Relaxed point defects in LiNbO2 (P63/mmc)

Each is one defect in a periodic cell, named by the atoms that it adds and removes. Nearby atoms may have rearranged, and its site needn't be the most stable one. Unless it was free, the lattice is the bulk crystal's, which may come from another functional.

One Nb vacancy (Li24Nb23O48, charge +1), loosely relaxed in r2SCAN+rVV10:
95
Lattice="8.6912 5.0178 0 0 10.0357 0 0 0 10.3799" pbc="T T T"
Li 0 0.092 0.07
Li 1.368 2.475 0.067
Li 7.308 7.487 0.062
O 2.801 3.296 1.29
O 5.753 3.337 1.276
O 0 3.493 1.261
O 4.315 5.834 1.278
O 7.115 5.781 1.263
O 1.434 5.895 1.276
O 5.884 8.311 1.285
O 2.931 8.356 1.274
O 1.572 10.8 1.262
O 4.369 10.844 1.274
O 7.245 10.908 1.278
O 8.686 13.489 1.29
Nb 4.273 4.143 2.593
Nb 1.371 4.234 2.592
Nb 7.16 4.219 2.594
Nb 5.788 6.604 2.593
Nb 2.893 6.695 2.593
Nb 1.53 9.241 2.593
Nb 4.415 9.156 2.592
Nb 7.319 9.248 2.592
Nb 2.901 11.617 2.592
Nb 5.79 11.711 2.592
Nb 8.686 11.791 2.594
O 2.801 3.294 3.895
O 5.752 3.336 3.911
O -0.001 3.491 3.923
O 4.315 5.834 3.907
O 7.114 5.781 3.922
O 1.434 5.894 3.911
O 5.885 8.311 3.899
O 2.932 8.356 3.911
O 1.573 10.8 3.925
O 4.369 10.843 3.91
O 7.244 10.907 3.908
O 8.687 13.488 3.898
Li 1.371 2.455 5.117
Li 8.686 5.094 5.127
Li 7.309 7.483 5.122
Li 4.317 2.497 5.223
Li 0.001 5.017 5.222
Li 2.868 5.003 5.225
Li 5.792 5.017 5.221
Li 4.374 7.516 5.221
Li 1.444 7.555 5.224
Li 2.898 10.035 5.218
Li 5.818 10.018 5.222
Li 7.24 12.574 5.225
O 1.446 4.187 6.441
O 4.337 4.179 6.429
O 7.238 4.181 6.44
O 2.897 6.691 6.431
O 5.791 6.689 6.44
O 8.69 6.691 6.433
O 1.45 9.2 6.439
O 4.352 9.196 6.429
O 7.243 9.204 6.44
O 2.898 11.706 6.439
O 5.793 11.709 6.431
O 8.689 11.718 6.43
Nb 1.448 0.837 7.783
Nb 2.889 3.342 7.782
Nb 5.787 3.346 7.782
Nb 1.445 5.86 7.783
Nb 4.341 5.852 7.783
Nb 7.24 5.855 7.783
Nb 2.899 8.365 7.782
Nb 5.797 8.361 7.783
Nb 8.689 8.365 7.783
Nb 4.345 10.87 7.782
Nb 7.241 10.877 7.783
Nb 8.689 13.389 7.783
O -0.001 1.674 9.134
O 1.447 4.186 9.126
O 4.337 4.178 9.136
O 7.238 4.181 9.125
O 2.896 6.692 9.134
O 5.791 6.688 9.126
O 1.452 9.199 9.126
O 4.352 9.196 9.136
O 7.243 9.204 9.126
O 2.899 11.707 9.126
O 5.792 11.71 9.134
O 8.69 11.718 9.137
Li 4.318 2.496 10.34
Li 2.871 5.005 10.341
Li 5.794 5.017 10.344
Li 4.374 7.516 10.344
Li 1.446 7.557 10.34
Li 2.897 10.037 10.346
Li 5.818 10.016 10.344
Li 8.69 10.039 10.345
Li 7.244 12.578 10.342

One Nb vacancy (Li24Nb23O48, charge -1, atomic moments summing to 1.7 μB), loosely relaxed in r2SCAN+rVV10:
95
Lattice="8.6912 5.0178 0 0 10.0357 0 0 0 10.3799" pbc="T T T"
Li 4.316 2.498 0
Li 2.876 5.001 0.001
Li 5.799 5.022 0.006
Li 4.373 7.516 0
Li 1.443 7.553 -0.001
Li 2.888 10.042 0.007
Li 5.815 10.018 0.001
Li 8.689 10.031 0.007
Li 7.246 12.572 -0.001
Li 1.355 2.463 0.132
Li 8.687 5.123 0.133
Li 7.329 7.477 0.131
O 7.133 5.796 1.249
O 8.688 8.486 1.249
O 1.55 10.813 1.248
O 2.853 3.324 1.255
O 5.771 3.335 1.261
O 4.324 5.842 1.257
O 1.445 5.878 1.261
O 5.835 8.339 1.258
O 2.914 8.355 1.258
O 4.36 10.861 1.258
O 7.242 10.896 1.257
O 8.687 13.431 1.256
Nb 1.39 4.187 2.593
Nb 4.307 4.162 2.593
Nb 7.205 4.228 2.593
Nb 5.813 6.64 2.593
Nb 2.897 6.693 2.593
Nb 1.48 9.248 2.593
Nb 4.378 9.181 2.593
Nb 7.297 9.207 2.593
Nb 2.867 11.659 2.592
Nb 5.792 11.705 2.593
Nb 8.688 11.754 2.593
O 2.854 3.324 3.93
O 5.771 3.334 3.925
O 4.324 5.842 3.929
O 7.133 5.795 3.937
O 1.446 5.878 3.925
O 5.835 8.339 3.928
O 2.915 8.355 3.928
O 8.688 8.486 3.937
O 1.55 10.813 3.937
O 4.36 10.861 3.927
O 7.242 10.896 3.929
O 8.687 13.431 3.93
Li 1.354 2.458 5.052
Li 8.685 5.118 5.056
Li 7.331 7.475 5.054
Li 4.316 2.499 5.185
Li 2.874 5 5.186
Li 5.798 5.023 5.18
Li 4.373 7.517 5.186
Li 1.443 7.551 5.187
Li 2.889 10.041 5.178
Li 5.816 10.017 5.185
Li 8.69 10.029 5.179
Li 7.244 12.57 5.187
O 1.447 4.188 6.445
O 4.34 4.179 6.435
O 7.237 4.18 6.445
O 2.895 6.691 6.436
O 5.789 6.688 6.444
O 8.69 6.692 6.434
O 1.452 9.198 6.445
O 4.35 9.197 6.436
O 7.242 9.206 6.444
O 2.9 11.705 6.445
O 5.794 11.709 6.436
O 8.69 11.715 6.435
Nb 1.447 0.837 7.783
Nb 2.89 3.343 7.783
Nb 5.788 3.345 7.783
Nb 1.445 5.859 7.783
Nb 4.34 5.853 7.783
Nb 7.24 5.857 7.783
Nb 2.896 8.363 7.783
Nb 5.798 8.362 7.783
Nb 8.688 8.365 7.783
Nb 4.346 10.872 7.783
Nb 7.241 10.876 7.783
Nb 8.69 13.389 7.783
O 1.447 4.188 9.121
O 4.34 4.179 9.13
O 7.237 4.18 9.12
O 2.895 6.691 9.13
O 5.789 6.688 9.121
O 8.69 6.692 9.131
O 1.452 9.198 9.121
O 4.35 9.197 9.13
O 7.242 9.206 9.121
O 2.9 11.706 9.121
O 5.794 11.709 9.129
O 8.69 11.715 9.131

One Nb vacancy (Li24Nb23O48, charge -3), loosely relaxed in r2SCAN+rVV10:
95
Lattice="8.6912 5.0178 0 0 10.0357 0 0 0 10.3799" pbc="T T T"
Li 4.319 2.501 0.04
Li 2.878 5.001 0.038
Li 5.802 5.026 0.048
Li 4.368 7.516 0.038
Li 1.443 7.555 0.04
Li 2.885 10.043 0.049
Li 5.815 10.021 0.038
Li 8.687 10.025 0.048
Li 7.248 12.571 0.038
Li 1.338 2.454 0.198
Li 8.684 5.144 0.199
Li 7.344 7.467 0.198
O 2.889 3.345 1.228
O 4.325 5.847 1.23
O 7.149 5.804 1.231
O 1.452 5.868 1.24
O 2.904 8.353 1.235
O 5.799 8.359 1.232
O 8.686 8.468 1.231
O 1.533 10.822 1.232
O 4.357 10.872 1.239
O 7.24 10.892 1.23
O 5.781 13.369 1.238
O 8.687 13.388 1.229
Nb 2.836 1.659 2.591
Nb 1.407 4.145 2.594
Nb 4.334 4.176 2.593
Nb 7.249 4.231 2.593
Nb 0.001 6.705 2.593
Nb 2.896 6.692 2.592
Nb 5.836 6.672 2.592
Nb 4.353 9.193 2.592
Nb 7.277 9.169 2.592
Nb 1.433 9.254 2.593
Nb 5.794 11.707 2.592
O 1.452 5.868 3.946
O 2.904 8.353 3.95
O 4.356 10.871 3.947
O 5.781 13.368 3.948
O 2.889 3.344 3.957
O 4.325 5.847 3.956
O 7.148 5.804 3.956
O 5.799 8.359 3.954
O 8.685 8.467 3.956
O 1.532 10.822 3.953
O 7.239 10.891 3.956
O 8.687 13.388 3.957
Li 1.334 2.449 4.987
Li 8.681 5.136 4.991
Li 7.346 7.464 4.988
Li 4.318 2.501 5.146
Li 2.876 4.999 5.147
Li 5.801 5.026 5.137
Li 4.369 7.517 5.148
Li 1.443 7.552 5.146
Li 2.885 10.041 5.136
Li 5.815 10.021 5.147
Li 8.688 10.023 5.139
Li 7.246 12.569 5.147
O -0.001 1.673 6.441
O 4.342 4.181 6.442
O 7.236 4.178 6.45
O 0 6.695 6.443
O 2.897 6.692 6.444
O 1.454 9.196 6.45
O 4.348 9.199 6.442
O 5.793 11.71 6.443
O 1.449 4.191 6.451
O 5.787 6.689 6.451
O 7.241 9.208 6.451
O 2.902 11.706 6.451
Nb 2.892 3.344 7.783
Nb 5.792 3.347 7.782
Nb 1.448 5.858 7.784
Nb 4.343 5.855 7.783
Nb 7.238 5.853 7.783
Nb 2.895 8.365 7.783
Nb 5.796 8.362 7.783
Nb 8.689 8.366 7.783
Nb 1.449 10.87 7.784
Nb 4.345 10.873 7.783
Nb 7.239 10.877 7.783
Nb 8.69 13.389 7.783
O 0 1.673 9.125
O 1.45 4.19 9.115
O 4.343 4.181 9.123
O 7.236 4.178 9.116
O 0 6.695 9.123
O 2.897 6.692 9.122
O 5.788 6.689 9.115
O 1.455 9.196 9.116
O 4.349 9.199 9.124
O 7.241 9.208 9.114
O 2.904 11.706 9.115
O 5.793 11.71 9.122

One Nb vacancy (Li24Nb23O48, charge -5), loosely relaxed in r2SCAN+rVV10:
95
Lattice="8.6912 5.0178 0 0 10.0357 0 0 0 10.3799" pbc="T T T"
Li 4.316 2.497 0.07
Li 2.869 5.003 0.07
Li 5.799 5.026 0.077
Li 4.37 7.515 0.071
Li 1.443 7.559 0.071
Li 2.888 10.041 0.077
Li 5.816 10.019 0.071
Li 8.685 10.028 0.078
Li 7.242 12.577 0.07
Li 1.323 2.44 0.244
Li 8.69 5.163 0.244
Li 7.361 7.459 0.239
O 5.77 3.333 1.212
O 2.904 3.352 1.215
O 4.322 5.847 1.212
O 7.159 5.808 1.178
O 1.446 5.879 1.212
O 2.913 8.35 1.21
O 5.783 8.369 1.217
O 8.689 8.459 1.179
O 1.532 10.824 1.178
O 4.364 10.863 1.21
O 7.236 10.895 1.212
O 8.687 13.37 1.216
Nb 2.836 1.669 2.593
Nb 1.413 4.133 2.592
Nb 4.342 4.184 2.593
Nb 7.265 4.238 2.592
Nb 2.894 6.692 2.593
Nb 5.855 6.684 2.594
Nb 7.277 9.149 2.594
Nb 4.342 9.201 2.592
Nb 1.419 9.254 2.593
Nb 5.79 11.709 2.592
Nb 8.687 11.709 2.593
O 5.771 3.333 3.974
O 2.903 3.352 3.97
O 4.321 5.846 3.974
O 7.159 5.808 4.008
O 1.446 5.879 3.974
O 2.913 8.35 3.975
O 5.781 8.369 3.969
O 8.689 8.458 4.007
O 1.531 10.823 4.007
O 4.363 10.863 3.976
O 7.235 10.896 3.974
O 8.687 13.371 3.97
Li 1.32 2.435 4.941
Li 8.688 5.157 4.945
Li 7.362 7.457 4.947
Li 4.315 2.497 5.116
Li 2.869 5.002 5.116
Li 5.799 5.025 5.109
Li 4.371 7.515 5.115
Li 1.444 7.557 5.115
Li 2.888 10.04 5.108
Li 5.817 10.019 5.114
Li 8.687 10.025 5.109
Li 7.241 12.574 5.115
O 4.338 4.179 6.445
O 2.895 6.692 6.445
O 4.352 9.196 6.446
O 5.793 11.709 6.445
O 8.69 11.717 6.445
O 0.002 1.673 6.452
O 1.449 4.193 6.457
O 7.234 4.177 6.457
O 5.784 6.688 6.456
O 1.457 9.194 6.457
O 7.24 9.211 6.456
O 2.906 11.705 6.457
Nb 1.447 0.837 7.784
Nb 2.889 3.343 7.783
Nb 5.787 3.344 7.782
Nb 1.445 5.861 7.783
Nb 4.339 5.853 7.782
Nb 7.242 5.859 7.783
Nb 2.9 8.364 7.783
Nb 5.799 8.361 7.783
Nb 8.686 8.363 7.783
Nb 4.347 10.869 7.783
Nb 7.241 10.878 7.782
Nb 8.69 13.388 7.783
O 0 1.674 9.114
O 1.45 4.192 9.108
O 4.339 4.179 9.119
O 7.234 4.176 9.108
O 2.897 6.691 9.12
O 5.784 6.687 9.109
O 1.457 9.193 9.109
O 4.352 9.196 9.12
O 7.241 9.211 9.11
O 2.908 11.705 9.109
O 5.794 11.709 9.119
O 8.69 11.717 9.12

One Nb vacancy (Li24Nb23O48, charge -2, atomic moments summing to 0.9 μB), loosely relaxed in r2SCAN+rVV10:
95
Lattice="8.6912 5.0178 0 0 10.0357 0 0 0 10.3799" pbc="T T T"
Li 4.317 2.498 0.019
Li 2.876 5.003 0.02
Li 5.798 5.024 0.025
Li 4.372 7.516 0.019
Li 1.443 7.555 0.019
Li 2.889 10.041 0.024
Li 5.817 10.018 0.02
Li 8.687 10.031 0.025
Li 7.245 12.571 0.02
Li 1.35 2.456 0.157
Li 8.689 5.131 0.158
Li 7.337 7.472 0.157
O 2.868 3.33 1.245
O 5.771 3.337 1.248
O 4.325 5.846 1.245
O 7.142 5.799 1.231
O 1.444 5.877 1.248
O 5.817 8.349 1.242
O 2.911 8.357 1.248
O 8.688 8.477 1.231
O 1.55 10.813 1.221
O 4.357 10.862 1.248
O 7.239 10.893 1.245
O 8.688 13.414 1.246
Nb 1.395 4.172 2.593
Nb 4.318 4.169 2.593
Nb 7.224 4.232 2.593
Nb 2.897 6.693 2.593
Nb 5.825 6.658 2.593
Nb 1.459 9.25 2.593
Nb 4.37 9.185 2.592
Nb 7.286 9.188 2.593
Nb 2.859 11.673 2.592
Nb 5.791 11.707 2.593
Nb 8.687 11.738 2.593
O 2.868 3.33 3.94
O 5.771 3.336 3.938
O 4.325 5.846 3.941
O 1.444 5.877 3.937
O 5.817 8.349 3.943
O 2.911 8.357 3.937
O 4.358 10.862 3.937
O 7.239 10.893 3.941
O 8.688 13.414 3.94
O 7.142 5.799 3.955
O 8.688 8.477 3.955
O 1.551 10.813 3.964
Li 1.349 2.452 5.028
Li 8.688 5.126 5.03
Li 7.338 7.47 5.028
Li 4.317 2.499 5.166
Li 2.875 5.002 5.165
Li 5.797 5.024 5.161
Li 4.372 7.516 5.167
Li 1.443 7.553 5.167
Li 2.89 10.04 5.161
Li 5.817 10.018 5.166
Li 8.687 10.029 5.161
Li 7.243 12.569 5.166
O 0 1.674 6.44
O 1.448 4.19 6.448
O 4.338 4.179 6.438
O 7.236 4.179 6.448
O 2.895 6.692 6.438
O 5.787 6.687 6.449
O 1.452 9.198 6.448
O 4.35 9.197 6.439
O 7.242 9.208 6.448
O 2.901 11.706 6.449
O 5.793 11.709 6.438
O 8.69 11.716 6.438
Nb 1.445 0.837 7.783
Nb 2.89 3.344 7.783
Nb 5.787 3.345 7.782
Nb 1.445 5.86 7.783
Nb 4.339 5.853 7.783
Nb 7.242 5.857 7.783
Nb -0.001 8.37 7.783
Nb 2.895 8.364 7.783
Nb 5.799 8.362 7.783
Nb 8.687 8.365 7.783
Nb 4.346 10.872 7.783
Nb 7.241 10.876 7.783
O 0 1.674 9.125
O 1.448 4.189 9.117
O 4.339 4.179 9.128
O 7.236 4.179 9.117
O 2.896 6.692 9.127
O 5.787 6.687 9.117
O 1.452 9.197 9.118
O 4.35 9.197 9.127
O 7.242 9.207 9.118
O 2.901 11.706 9.117
O 5.793 11.709 9.127
O 8.69 11.716 9.128

One Nb vacancy (Li24Nb23O48, charge -4, atomic moments summing to 0.9 μB), loosely relaxed in r2SCAN+rVV10:
95
Lattice="8.6912 5.0178 0 0 10.0357 0 0 0 10.3799" pbc="T T T"
Li 4.317 2.498 0.057
Li 2.874 5.002 0.056
Li 5.801 5.026 0.064
Li 4.37 7.516 0.056
Li 1.443 7.557 0.057
Li 2.885 10.042 0.065
Li 5.816 10.019 0.056
Li 8.687 10.026 0.065
Li 7.245 12.573 0.056
Li 1.331 2.447 0.222
Li 8.686 5.151 0.222
Li 7.352 7.463 0.22
O 2.897 3.349 1.223
O 4.324 5.847 1.222
O 7.154 5.808 1.207
O 1.449 5.874 1.227
O 2.909 8.352 1.224
O 5.791 8.364 1.225
O 8.686 8.463 1.207
O 1.53 10.824 1.205
O 4.36 10.867 1.225
O 7.238 10.893 1.222
O 5.776 13.369 1.226
O 8.687 13.378 1.223
Nb 2.837 1.664 2.592
Nb 1.412 4.14 2.593
Nb 4.338 4.18 2.593
Nb 7.258 4.232 2.593
Nb 2.896 6.692 2.593
Nb 5.843 6.679 2.593
Nb 4.347 9.198 2.592
Nb 7.276 9.161 2.593
Nb 1.426 9.254 2.593
Nb 5.792 11.708 2.593
Nb 8.689 11.715 2.593
O 2.897 3.349 3.963
O 4.324 5.847 3.964
O 7.154 5.807 3.979
O 1.45 5.874 3.959
O 2.909 8.352 3.961
O 5.79 8.364 3.96
O 8.686 8.462 3.979
O 1.53 10.823 3.979
O 4.36 10.867 3.96
O 7.237 10.893 3.964
O 5.776 13.369 3.96
O 8.687 13.378 3.963
Li 1.33 2.444 4.963
Li 8.686 5.147 4.966
Li 7.354 7.461 4.966
Li 4.317 2.498 5.129
Li 2.873 5.001 5.129
Li 5.801 5.026 5.122
Li 4.371 7.516 5.13
Li 1.444 7.555 5.129
Li 2.886 10.041 5.12
Li 5.816 10.019 5.129
Li 8.687 10.024 5.122
Li 7.244 12.572 5.13
O 0 1.674 6.446
O 4.34 4.18 6.442
O -0.001 6.697 6.443
O 2.896 6.691 6.444
O 4.35 9.198 6.443
O 5.794 11.709 6.444
O 1.449 4.191 6.453
O 7.235 4.178 6.453
O 5.785 6.688 6.453
O 1.455 9.196 6.452
O 7.241 9.21 6.452
O 2.904 11.705 6.453
Nb 1.446 0.837 7.783
Nb 2.891 3.344 7.783
Nb 5.787 3.345 7.783
Nb 1.446 5.86 7.783
Nb 4.339 5.853 7.782
Nb 7.241 5.857 7.783
Nb -0.001 8.371 7.783
Nb 2.897 8.363 7.783
Nb 5.799 8.362 7.783
Nb 8.687 8.364 7.783
Nb 4.347 10.872 7.783
Nb 7.24 10.877 7.783
O 0 1.674 9.12
O 1.449 4.191 9.113
O 4.34 4.18 9.123
O 7.235 4.177 9.113
O -0.001 6.697 9.122
O 2.897 6.691 9.122
O 5.785 6.687 9.112
O 1.455 9.195 9.113
O 4.35 9.197 9.122
O 7.241 9.21 9.113
O 2.904 11.705 9.113
O 5.794 11.709 9.122

One O vacancy (Li24Nb24O47, charge -2), loosely relaxed in r2SCAN+rVV10:
95
Lattice="8.6912 5.0178 0 0 10.0357 0 0 0 10.3799" pbc="T T T"
O 1.444 0.839 1.256
O 2.897 3.347 1.26
O 5.794 3.348 1.256
O 1.446 5.853 1.255
O 4.343 5.852 1.254
O 7.241 5.856 1.257
O 2.896 8.361 1.257
O 5.792 8.365 1.254
O 8.689 8.363 1.256
O 4.347 10.873 1.258
O 7.242 10.875 1.255
O 8.689 13.38 1.261
Nb -0.001 1.673 2.598
Nb 2.896 1.672 2.594
Nb 1.447 4.18 2.596
Nb 4.347 4.183 2.594
Nb 7.243 4.184 2.597
Nb 2.897 6.689 2.593
Nb 5.793 6.691 2.593
Nb 1.449 9.201 2.595
Nb 4.344 9.2 2.592
Nb 7.243 9.201 2.593
Nb 5.796 11.71 2.594
Nb 8.69 11.707 2.594
O 1.443 0.84 3.943
O 2.899 3.346 3.934
O 5.794 3.346 3.934
O 1.448 5.854 3.933
O 4.342 5.854 3.933
O 7.242 5.862 3.941
O 0.001 8.36 3.934
O 2.895 8.362 3.931
O 5.785 8.369 3.929
O 8.686 8.36 3.94
O 4.345 10.873 3.931
O 7.241 10.874 3.934
Li 1.508 2.504 5.24
Li 2.884 5.005 5.226
Li 5.798 5.017 5.221
Li 1.454 7.525 5.226
Li 4.331 7.527 5.22
Li 7.156 7.567 5.228
Li 0.03 9.98 5.242
Li 2.892 10.038 5.234
Li 5.784 10.044 5.221
Li 8.686 10.027 5.219
Li 4.346 12.539 5.227
Li 7.246 12.554 5.226
O 1.414 4.173 6.4
O 4.326 4.164 6.422
O 7.234 4.211 6.399
O 0.004 6.714 6.422
O 2.886 6.683 6.417
O 5.755 6.71 6.396
O 1.48 9.195 6.41
O 4.341 9.203 6.417
O 7.206 9.221 6.397
O 2.916 11.684 6.41
O 5.797 11.72 6.416
Nb 7.225 5.918 7.739
Nb 8.621 8.338 7.739
Nb 2.862 3.3 7.791
Nb 5.8 3.364 7.779
Nb 1.433 5.839 7.778
Nb 4.326 5.84 7.775
Nb 0.022 8.414 7.789
Nb 2.902 8.355 7.792
Nb 5.773 8.374 7.789
Nb 1.477 10.855 7.828
Nb 4.356 10.875 7.792
Nb 7.245 10.893 7.776
O 4.352 4.169 9.138
O 0.012 6.69 9.137
O 2.895 6.668 9.142
O 8.672 6.699 9.133
O 5.813 11.72 9.143
O 1.467 4.165 9.151
O 5.768 6.688 9.155
O 1.465 9.148 9.191
O 4.345 9.2 9.161
O 7.231 9.221 9.155
O 2.95 11.717 9.19
O 7.268 14.204 9.154
Li 1.439 2.516 10.329
Li 4.352 2.515 10.345
Li 0.008 4.999 10.323
Li 2.897 4.997 10.336
Li 5.813 5.018 10.323
Li 8.681 5.021 10.329
Li 1.445 7.517 10.344
Li 4.347 7.519 10.347
Li 7.243 7.528 10.333
Li 2.891 10.038 10.341
Li 5.801 10.038 10.348
Li 7.26 12.553 10.337

One O vacancy (Li24Nb24O47, charge -1, atomic moments summing to 0.9 μB), loosely relaxed in r2SCAN+rVV10:
95
Lattice="8.6912 5.0178 0 0 10.0357 0 0 0 10.3799" pbc="T T T"
O 1.445 0.836 1.258
O 2.894 3.345 1.258
O 5.791 3.345 1.255
O 1.446 5.855 1.254
O 4.342 5.856 1.255
O 7.24 5.857 1.256
O 0 8.364 1.257
O 2.895 8.366 1.252
O 5.788 8.368 1.257
O 8.686 8.363 1.255
O 4.34 10.872 1.253
O 7.24 10.873 1.254
Nb -0.001 1.676 2.598
Nb 1.442 4.179 2.593
Nb 4.345 4.182 2.592
Nb 7.242 4.182 2.593
Nb 0.001 6.692 2.592
Nb 2.893 6.697 2.592
Nb 5.793 6.696 2.594
Nb 1.454 9.2 2.596
Nb 4.341 9.202 2.594
Nb 7.238 9.198 2.595
Nb 2.893 11.702 2.595
Nb 5.792 11.705 2.593
O 1.439 0.84 3.946
O 2.898 3.349 3.932
O 5.792 3.345 3.934
O 1.447 5.854 3.933
O 4.342 5.856 3.933
O 7.242 5.857 3.943
O 2.894 8.364 3.937
O 5.787 8.367 3.937
O 8.688 8.361 3.944
O 4.342 10.874 3.936
O 7.24 10.872 3.934
O 8.688 13.377 3.933
Li 4.348 2.51 5.208
Li 1.513 2.555 5.207
Li 0.006 5.007 5.209
Li 2.902 5.023 5.206
Li 5.806 5.014 5.212
Li 1.449 7.522 5.208
Li 4.345 7.52 5.21
Li 7.178 7.555 5.212
Li 2.89 10.039 5.211
Li 5.799 10.036 5.21
Li 7.239 12.534 5.207
Li 8.678 14.975 5.208
O 2.891 1.677 6.42
O 1.463 4.197 6.42
O 4.345 4.181 6.43
O 2.9 6.696 6.425
O 5.802 6.671 6.429
O 1.441 9.209 6.419
O 4.355 9.192 6.429
O 7.264 9.196 6.426
O 5.791 11.702 6.425
O 8.689 11.711 6.431
O 7.232 14.201 6.423
Nb 1.415 0.858 7.749
Nb 0.032 3.341 7.783
Nb 2.891 3.355 7.786
Nb 7.252 5.828 7.795
Nb 1.455 5.864 7.784
Nb 4.346 5.856 7.786
Nb 5.822 8.342 7.78
Nb 2.9 8.368 7.779
Nb 4.346 10.864 7.779
Nb 7.239 10.869 7.785
Nb 5.792 13.374 7.786
Nb 8.677 13.388 7.785
O 0.007 1.672 9.142
O 2.895 1.678 9.132
O 4.344 4.185 9.139
O 2.896 6.7 9.134
O 5.775 6.708 9.15
O 1.439 9.195 9.132
O 4.345 9.198 9.123
O 7.22 9.2 9.144
O 5.786 11.701 9.134
O 8.686 11.706 9.133
O 1.464 4.2 9.154
O 7.235 14.188 9.159
Li 7.246 7.528 10.348
Li 2.882 10.042 10.344
Li 8.685 10.027 10.349
Li 1.444 2.511 10.354
Li 4.331 2.507 10.356
Li 2.895 5.02 10.361
Li 5.796 5.025 10.352
Li 8.689 5.019 10.353
Li 1.44 7.537 10.354
Li 4.348 7.532 10.358
Li 5.791 10.029 10.356
Li 7.24 12.541 10.36

One interstitial Nb atom (Li24Nb25O48, charge +1), loosely relaxed in r2SCAN+rVV10:
97
Lattice="8.6912 5.0178 0 0 10.0357 0 0 0 10.3799" pbc="T T T"
Li 5.761 4.9 0.037
Li 3.017 5.128 0.047
Li 4.332 7.516 0.012
Li 1.554 7.654 0.035
Li 2.992 9.892 0.049
Li 5.827 10.017 0.021
Li 4.547 12.509 0.029
Li 7.236 12.528 0.035
Li 6.867 7.17 0.063
Li 0.187 5.586 0.163
Nb 1.582 2.316 0.373
O 1.266 10.404 0.965
O 3.043 3.489 1.262
O 0.109 3.554 1.28
O 7.277 5.806 1.264
O 1.558 5.889 1.321
O 4.439 5.856 1.296
O 0.019 8.247 1.289
O 2.989 8.312 1.256
O 5.885 8.347 1.256
O 4.454 10.893 1.262
O 7.324 10.862 1.29
O 5.866 13.369 1.285
Nb 0.158 1.625 2.44
Nb 5.881 6.679 2.645
Nb 1.51 9.168 2.595
Nb 4.416 9.197 2.601
Nb 7.315 9.183 2.643
Nb 5.879 11.696 2.64
Nb 3.043 11.787 2.612
Nb 7.311 14.198 2.649
Nb 1.552 4.243 2.693
Nb 4.452 4.199 2.661
Nb 0.072 6.685 2.678
Nb 2.991 6.702 2.651
O 0.083 3.311 3.936
O 1.547 10.905 3.859
O 2.983 3.383 4.008
O 7.219 5.797 4.013
O 1.533 5.886 4.028
O 4.422 5.862 3.99
O 0.068 8.36 3.995
O 2.981 8.375 3.962
O 5.867 8.354 3.956
O 4.456 10.815 3.973
O 7.306 10.85 3.99
O 5.859 13.358 3.996
Li 0.019 0.022 5.123
Li 1.489 2.479 5.147
Li 7.314 7.457 5.114
Li 2.945 10.021 5.146
Li 0.03 5.002 5.184
Li 2.944 5.006 5.216
Li 5.847 5.01 5.195
Li 1.489 7.534 5.191
Li 4.389 7.514 5.177
Li 5.826 10.009 5.172
Li 4.383 12.522 5.191
Li 7.275 12.546 5.194
O 0.004 1.621 6.415
O 1.468 4.156 6.43
O 5.776 6.645 6.44
O 2.891 6.65 6.449
O 1.446 9.18 6.429
O 4.326 9.168 6.426
O 7.221 9.179 6.388
O 5.776 11.693 6.44
O 8.688 11.685 6.432
O 4.332 4.143 6.465
O 2.89 11.678 6.452
O 7.23 14.19 6.452
Nb 5.766 8.327 7.733
Nb 8.671 8.336 7.677
Nb 7.226 10.854 7.742
Nb 2.885 3.307 7.799
Nb 1.435 5.828 7.778
Nb 4.327 5.817 7.783
Nb 7.23 5.825 7.771
Nb 2.884 8.326 7.762
Nb 1.438 10.832 7.778
Nb 4.34 10.829 7.776
Nb 5.781 13.352 7.785
Nb 8.684 13.353 7.757
O 7.172 9.181 9.024
O 4.336 4.147 9.146
O 2.883 6.665 9.127
O 5.76 6.653 9.097
O 1.44 9.138 9.075
O 4.348 9.153 9.103
O 5.802 11.669 9.114
O 8.673 11.703 9.097
O 7.229 14.184 9.118
O 1.36 4.144 9.166
O 8.656 6.741 9.162
O 2.912 11.628 9.166
Li 8.413 8.661 10.029
Li 8.554 14.798 10.367
